Relaxed point defects in AsS (P21/c)

Each is one defect in a periodic cell, named by the atoms that it adds and removes. Nearby atoms may have rearranged, and its site needn't be the most stable one. Unless it was free, the lattice is the bulk crystal's, which may come from another functional.

One interstitial P atom (As32PS32, charge +1), relaxed in HSE06:
65
Lattice="-3.9226 0 8.9225 -9.2777 0 -8.9596 0 -13.5751 0" pbc="T T T"
S -9.606 -10.515 -6.991
As -6.42 -11.92 -6.063
S -9.735 -0.088 -6.061
S -7.468 -7.618 -5.683
S -7.635 -3.979 -5.513
As -10.496 -11.699 -5.326
As -9.408 -7.073 -4.675
As -9.581 -4.561 -4.651
As -5.758 -9.239 -3.79
As -5.374 -1.871 -3.838
S -7.854 -9.923 -3.348
As -5.957 -6.741 -3.291
S -6.227 -13.519 -3.09
As -9.603 -1.557 -2.974
As -3.021 -1.714 -2.879
S -11.66 -9.897 -2.815
S -8.162 -6.72 -2.627
S -6.329 -3.105 -2.242
S -9.788 -13.09 -2.071
S -3.189 -13.284 -1.902
S -4.909 -9.964 -1.885
S -11.641 -6.784 -1.757
As -8.31 -8.795 -1.512
As -11.869 -13.148 -1.291
S -5.28 -6.747 -1.175
As -5.26 -13.359 -1.077
As -12.459 -8.773 -1.081
S -3.308 -2.884 -1.003
S -9.865 -2.626 -1.044
As -11.929 -1.997 -0.473
As -6.031 -8.725 -0.41
As -5.359 -2.253 -0.427
As -1.392 -11.365 0.209
As -8.024 -11.315 0.425
As -7.397 -4.792 0.599
As -0.707 -4.795 0.761
S -3.407 -10.721 0.896
As -1.492 -0.255 0.92
S -10.082 -10.725 0.993
As -8.068 -0.226 1.064
P -11.678 -6.997 1.28
S -8.269 -6.733 1.332
As -11.487 -4.622 1.277
S -0.624 -7.005 1.386
As -5.037 -4.984 1.547
S -10.149 -0.322 1.845
S -3.533 -0.298 1.809
S -7.061 -10.46 2.24
S -8.303 -3.578 2.222
S -5.218 -7.011 2.488
S -1.634 -4.005 2.608
As -3.628 -11.86 2.794
S -7.099 -0.055 3.066
As -7.279 -6.933 3.335
S -5.288 -3.862 3.454
As -7.992 -11.722 3.826
As -7.342 -4.474 4.024
As -3.496 -8.924 4.473
As -2.692 -1.838 5.052
S -5.501 -9.53 5.218
As -3.468 -6.492 5.278
S -3.557 -13.456 5.681
S -5.464 -6.397 6.267
S -3.605 -2.985 6.733
As -5.596 -8.444 7.164

One interstitial P atom (As32PS32, atomic moments summing to 0.6 μB), relaxed in HSE06:
65
Lattice="-3.9226 0 8.9225 -9.2777 0 -8.9596 0 -13.5751 0" pbc="T T T"
S -9.664 -10.532 -6.875
S -7.846 -7.358 -6.472
S -9.765 -0.064 -5.864
As -9.929 -7.221 -5.635
S -7.548 -2.478 -5.551
P -7.721 -4.449 -5.349
As -10.599 -11.678 -5.206
As -9.958 -4.84 -4.787
As -5.959 -8.972 -4.077
As -5.361 -1.898 -3.858
S -8.012 -9.602 -3.505
As -6.02 -6.517 -3.33
S -6.184 -13.514 -3.155
As -9.539 -1.72 -2.747
S -8.1 -6.462 -2.527
S -11.576 -9.922 -2.43
S -4.991 -9.885 -2.287
S -6.284 -3.102 -2.224
S -3.115 -13.274 -1.945
S -9.737 -13.247 -1.869
As -1.69 -8.596 -1.622
As -8.277 -8.482 -1.594
S -11.723 -6.783 -1.51
S -5.055 -6.752 -1.327
As -5.2 -13.327 -1.156
As -11.826 -13.294 -1.095
S -3.236 -2.859 -0.996
As -12.499 -8.746 -0.776
S -9.869 -2.798 -0.824
As -5.918 -8.7 -0.641
As -5.293 -2.218 -0.44
As -11.943 -2.175 -0.317
As -1.375 -11.457 0.319
As -7.819 -11.234 0.39
As -0.672 -4.974 0.684
As -7.246 -4.877 0.654
S -3.425 -10.824 0.908
S -9.851 -10.521 0.932
As -7.999 -0.126 1.047
As -1.451 -0.329 1.099
S -1.605 -6.904 1.337
S -8.09 -6.827 1.355
As -11.5 -5.373 1.466
As -4.892 -5.058 1.623
S -10.083 -0.089 1.814
S -3.524 -0.379 1.907
S -6.851 -10.42 2.22
S -8.201 -3.689 2.279
S -1.495 -3.788 2.382
S -5.063 -7.081 2.57
As -3.686 -11.918 2.832
As -10.194 -11.673 2.811
S -7.07 0 3.078
As -7.142 -7.031 3.37
S -5.181 -3.928 3.522
As -7.85 -11.613 3.814
As -7.237 -4.567 4.081
As -3.334 -9.058 4.758
As -2.599 -1.938 5.197
S -5.356 -9.726 5.397
As -3.457 -6.595 5.464
S -3.463 -13.553 5.842
As -6.864 -1.72 6.036
S -5.511 -6.577 6.329
S -3.576 -3.097 6.832

One interstitial P atom (As32PS32, charge -1), relaxed in HSE06:
65
Lattice="-3.9226 0 8.9225 -9.2777 0 -8.9596 0 -13.5751 0" pbc="T T T"
S -9.674 -10.524 -6.894
S -7.863 -7.366 -6.471
S -9.761 -0.023 -5.78
As -9.965 -7.265 -5.677
S -7.763 -2.42 -5.586
P -7.757 -4.394 -5.287
As -10.62 -11.624 -5.2
As -9.997 -4.896 -4.839
As -5.987 -8.932 -4.086
As -5.255 -1.919 -3.92
S -8.031 -9.58 -3.505
As -6.032 -6.473 -3.322
S -6.114 -13.546 -3.188
As -9.441 -1.699 -2.716
S -8.111 -6.445 -2.51
S -11.572 -9.895 -2.437
S -5.009 -9.869 -2.309
S -6.205 -3.116 -2.28
S -3.086 -13.266 -1.898
S -9.713 -13.232 -1.826
As -1.703 -8.629 -1.625
As -8.284 -8.465 -1.586
S -11.765 -6.756 -1.508
S -5.067 -6.748 -1.312
As -5.19 -13.339 -1.169
As -11.815 -13.321 -1.089
S -3.199 -2.838 -0.957
As -12.511 -8.732 -0.781
S -9.82 -2.788 -0.801
As -5.924 -8.7 -0.646
As -5.277 -2.234 -0.464
As -11.923 -2.214 -0.339
As -1.366 -11.506 0.32
As -7.839 -11.231 0.394
As -0.691 -4.982 0.662
As -7.256 -4.871 0.652
S -3.422 -10.848 0.881
S -9.88 -10.55 0.944
As -7.991 -0.123 1.056
As -1.426 -0.353 1.183
S -1.606 -6.94 1.275
S -8.101 -6.823 1.355
As -11.552 -5.345 1.534
As -4.9 -5.058 1.615
S -10.064 -0.129 1.85
S -3.514 -0.377 1.959
S -6.878 -10.4 2.22
S -8.213 -3.684 2.276
S -1.581 -3.846 2.353
S -5.075 -7.082 2.566
As -3.693 -11.895 2.829
As -10.206 -11.707 2.826
S -7.045 -13.552 3.081
As -7.154 -7.026 3.369
S -5.185 -3.929 3.517
As -7.861 -11.605 3.819
As -7.244 -4.561 4.075
As -3.338 -9.04 4.751
As -2.48 -1.939 5.166
S -5.35 -9.749 5.389
As -3.498 -6.578 5.465
S -3.395 -13.572 5.824
As -6.824 -1.706 6.062
S -5.557 -6.608 6.332
S -3.484 -3.122 6.767

One interstitial P atom (As32PS32, charge -3), relaxed in HSE06:
65
Lattice="-3.9226 0 8.9225 -9.2777 0 -8.9596 0 -13.5751 0" pbc="T T T"
S -9.828 -10.453 -6.811
S -7.706 -7.113 -6.403
S -9.765 -0.038 -5.92
As -6.254 -11.735 -5.63
As -9.79 -7.043 -5.627
S -7.804 -3.96 -5.496
As -10.777 -11.731 -5.221
As -9.864 -4.578 -4.914
As -5.972 -9 -3.96
As -5.077 -1.852 -3.882
S -8.048 -9.581 -3.399
As -6.019 -6.533 -3.28
As -9.55 -1.786 -3.079
S -5.975 -0.007 -3.03
S -9.254 -13.167 -2.675
S -8.102 -6.421 -2.507
S -11.563 -9.935 -2.394
S -6.106 -3.156 -2.299
S -5.025 -9.899 -2.158
S -2.986 -13.34 -1.792
As -8.306 -8.434 -1.51
S -11.658 -6.79 -1.427
S -5.077 -6.751 -1.263
As -5.057 -13.476 -0.971
S -3.068 -2.954 -1.026
S -9.798 -2.65 -1.028
P -10.129 -12.637 -0.881
As -12.213 -13.475 -0.698
As -12.471 -8.768 -0.73
As -5.962 -8.689 -0.536
As -5.131 -2.397 -0.456
As -11.937 -2.276 -0.468
As -1.504 -11.34 0.318
As -0.589 -4.881 0.613
As -8.57 -13.498 0.699
As -8.102 -11.058 0.683
As -7.247 -4.863 0.665
S -3.576 -10.913 0.803
As -1.31 -0.233 0.965
S -1.458 -6.841 1.321
S -8.09 -6.811 1.406
S -10.06 -10.391 1.514
As -11.454 -5.093 1.528
As -4.888 -5.063 1.594
S -3.483 -0.524 1.732
S -1.548 -3.693 2.244
S -10.202 -0.098 2.229
S -8.163 -3.654 2.294
S -6.867 -10.509 2.452
S -5.047 -7.08 2.579
As -3.812 -12.28 2.974
As -7.113 -7.016 3.408
S -5.138 -3.926 3.493
S -7.072 -0.157 3.476
As -7.737 -11.788 4.113
As -7.187 -4.543 4.091
As -3.272 -9.021 4.791
As -2.608 -1.846 4.903
S -3.573 -13.467 5.142
S -5.316 -9.654 5.404
As -3.359 -6.565 5.534
As -6.698 -1.681 5.999
S -5.421 -6.523 6.371
S -3.535 -3.067 6.56
As -5.568 -8.565 7.331

One interstitial P atom (As32PS32, charge -2, atomic moments summing to 0.6 μB), relaxed in HSE06:
65
Lattice="-3.9226 0 8.9225 -9.2777 0 -8.9596 0 -13.5751 0" pbc="T T T"
S -10.019 -10.288 -6.734
S -7.769 -7.127 -6.346
S -9.883 -13.526 -5.902
As -9.85 -6.977 -5.582
S -7.796 -3.931 -5.563
As -10.862 -11.657 -5.185
As -9.871 -4.474 -4.981
As -5.98 -8.975 -4.039
As -5.338 -1.848 -3.742
S -8.05 -9.595 -3.511
As -6.07 -6.502 -3.363
As -9.544 -1.639 -3.009
S -6.076 -13.498 -2.927
S -8.158 -6.425 -2.593
S -11.551 -9.914 -2.385
S -5.042 -9.841 -2.214
S -6.246 -3.1 -2.128
S -9.762 -13.248 -1.989
S -2.981 -13.395 -1.881
As -8.357 -8.435 -1.633
As -1.639 -8.56 -1.495
S -11.669 -6.788 -1.422
As -11.85 -13.574 -1.266
S -5.144 -6.686 -1.338
S -9.666 -2.963 -1.177
S -3.184 -2.997 -0.995
As -4.983 -13.422 -0.894
As -12.431 -8.777 -0.681
As -6.016 -8.632 -0.615
As -11.7 -2.511 -0.436
As -5.19 -2.319 -0.315
P -12.342 -12.105 0.343
As -1.765 -11.111 0.377
As -7.388 -11.346 0.626
S -9.536 -10.823 0.647
As -0.605 -4.913 0.576
As -7.302 -4.892 0.726
As -1.049 -13.449 0.829
S -3.848 -10.637 1.123
S -8.121 -6.849 1.444
S -1.512 -6.82 1.355
As -7.545 -0.234 1.397
As -11.471 -5.136 1.49
As -4.927 -5.077 1.64
S -9.736 -0.406 1.699
S -3.749 -0.418 1.829
S -1.529 -3.622 2.148
As -10.316 -11.953 2.418
S -8.217 -3.705 2.38
S -6.909 -10.387 2.564
S -5.069 -7.105 2.592
As -3.953 -12.096 2.879
As -7.126 -7.06 3.44
S -7.027 -13.484 3.529
S -5.18 -3.949 3.54
As -8.184 -11.607 3.946
As -7.214 -4.6 4.159
As -3.341 -9.047 4.833
As -2.619 -1.929 4.997
S -3.572 -13.568 5.45
S -5.357 -9.702 5.528
As -3.397 -6.587 5.549
As -6.861 -1.821 6.047
S -5.452 -6.54 6.392
S -3.486 -3.19 6.672
